Relaxed point defects in BaZnIn6 (P4/mmm)

Each is one defect in a periodic cell, named by the atoms that it adds and removes. Nearby atoms may have rearranged, and its site needn't be the most stable one. Unless it was free, the lattice is the bulk crystal's, which may come from another functional.

One Ba vacancy (Ba5In36Zn6), relaxed in r2SCAN:
47
Lattice="-5.0266 10.0531 0 -10.0531 5.0266 -8.759 -10.0531 5.0266 8.759" pbc="T T T"
In -12.566 10.053 -5.852
In -7.635 5.038 -5.835
In -10.05 7.448 -5.838
In -15.083 12.658 -5.838
In -17.498 15.068 -5.835
Zn -10.033 10.033 -4.38
Zn -15.1 10.074 -4.38
Zn -10.053 5.027 -4.263
In -5.011 2.534 -2.917
In -7.509 5.026 -2.911
In -10.039 7.567 -2.897
In -12.566 10.053 -2.947
In -15.094 12.539 -2.897
In -17.624 15.08 -2.911
In -20.122 17.572 -2.917
In -2.486 2.486 -1.403
In -12.571 7.554 -1.404
In -7.512 7.551 -1.397
In -17.621 12.555 -1.397
In -12.562 12.552 -1.404
In -22.647 17.62 -1.403
Ba -10.053 5.027 0
Ba -5.016 5.04 0
Ba -15.095 10.054 0
Ba -10.038 10.052 0
Ba -20.117 15.066 0
In -2.486 2.486 1.403
In -12.571 7.554 1.404
In -7.512 7.551 1.397
In -17.621 12.555 1.397
In -12.562 12.552 1.404
In -22.647 17.62 1.403
In -5.011 2.534 2.917
In -7.509 5.026 2.911
In -10.039 7.567 2.897
In -12.566 10.053 2.947
In -15.094 12.539 2.897
In -17.624 15.08 2.911
In -20.122 17.572 2.917
Zn -10.053 5.027 4.263
Zn -10.033 10.033 4.38
Zn -15.1 10.074 4.38
In -7.635 5.038 5.835
In -10.05 7.448 5.838
In -15.083 12.658 5.838
In -17.498 15.068 5.835
In -12.566 10.053 5.852

One Zn vacancy (Ba6In36Zn5), relaxed in r2SCAN:
47
Lattice="-5.0266 10.0531 0 -10.0531 5.0266 -8.759 -10.0531 5.0266 8.759" pbc="T T T"
In -7.66 5.021 -5.803
In -10.057 7.433 -5.805
In -12.566 10.053 -5.835
In -15.076 12.673 -5.805
In -17.473 15.085 -5.803
Zn -15.059 10.047 -4.379
Zn -10.073 10.059 -4.379
In -7.66 5.021 -2.956
In -10.057 7.433 -2.954
In -15.076 12.673 -2.954
In -17.473 15.085 -2.956
In -5.044 2.551 -2.916
In -7.563 10.027 -2.931
In -17.57 10.079 -2.931
In -12.566 10.053 -2.924
In -20.089 17.555 -2.916
In -2.507 2.497 -1.418
In -12.549 7.537 -1.403
In -7.559 7.51 -1.406
In -17.573 12.596 -1.406
In -12.584 12.569 -1.403
In -22.625 17.609 -1.418
Ba -5.028 5.025 0.008
Ba -15.081 10.051 -0.008
Ba -10.051 10.055 -0.008
Ba -20.104 15.081 0.008
Ba -10.053 5.027 0.078
In -2.496 2.51 1.403
In -12.56 7.523 1.418
In -7.52 7.57 1.406
In -17.613 12.537 1.406
In -12.572 12.583 1.418
In -22.637 17.596 1.403
In -7.516 5.053 2.931
In -15.097 7.578 2.916
In -10.03 7.56 2.917
In -12.566 10.053 2.926
In -15.103 12.546 2.917
In -10.036 12.529 2.916
In -17.616 15.053 2.931
Zn -10.053 5.027 4.379
Zn -10.023 10.042 4.379
Zn -15.11 10.064 4.379
In -10.03 7.56 5.842
In -12.566 10.053 5.833
In -15.103 12.546 5.842
Ba -10.053 5.027 8.681

One In vacancy (Ba6In35Zn6), relaxed in r2SCAN:
47
Lattice="-5.0266 10.0531 0 -10.0531 5.0266 -8.759 -10.0531 5.0266 8.759" pbc="T T T"
In -12.476 7.571 -7.322
In -9.744 7.518 -6.031
In -12.599 10.119 -5.838
In -15.083 12.556 -5.777
In -17.579 15.102 -5.783
Zn -10.026 10.016 -4.473
Zn -10.035 5.051 -4.383
Zn -15.096 10.072 -4.342
In -7.541 5.001 -3.02
In -10.058 7.564 -3.02
In -5.027 2.513 -2.932
In -15.08 7.54 -2.917
In -12.538 10.009 -2.928
In -17.593 10.23 -2.846
In -15.249 12.583 -2.816
In -17.593 14.902 -2.846
In -12.536 7.463 -1.41
In -7.54 7.54 -1.437
In -12.601 12.552 -1.421
In -22.65 17.669 -1.41
In -17.593 12.566 -0.786
Ba -5.029 5.027 0.012
Ba -9.998 5.056 -0.012
Ba -15.02 10.003 0.002
Ba -5.082 10.024 -0.012
Ba -10.051 10.052 0.012
Ba -20.166 15.129 0.002
In -12.538 7.386 1.434
In -7.54 7.54 1.415
In -12.656 12.536 1.437
In -22.648 17.747 1.434
In -15.389 12.588 2.728
In -17.608 10.382 2.766
In -17.578 14.751 2.766
In -5.027 2.513 2.902
In -15.08 7.54 2.905
In -12.534 9.987 2.921
In -7.554 5.004 2.976
In -10.05 7.55 2.982
Zn -15.107 10.091 4.286
Zn -10.037 10.034 4.417
Zn -15.097 15.055 4.376
In -15.075 12.542 5.739
In -17.592 15.105 5.739
In -12.595 10.097 5.831
In -9.884 7.523 5.943
In -12.532 7.554 7.338
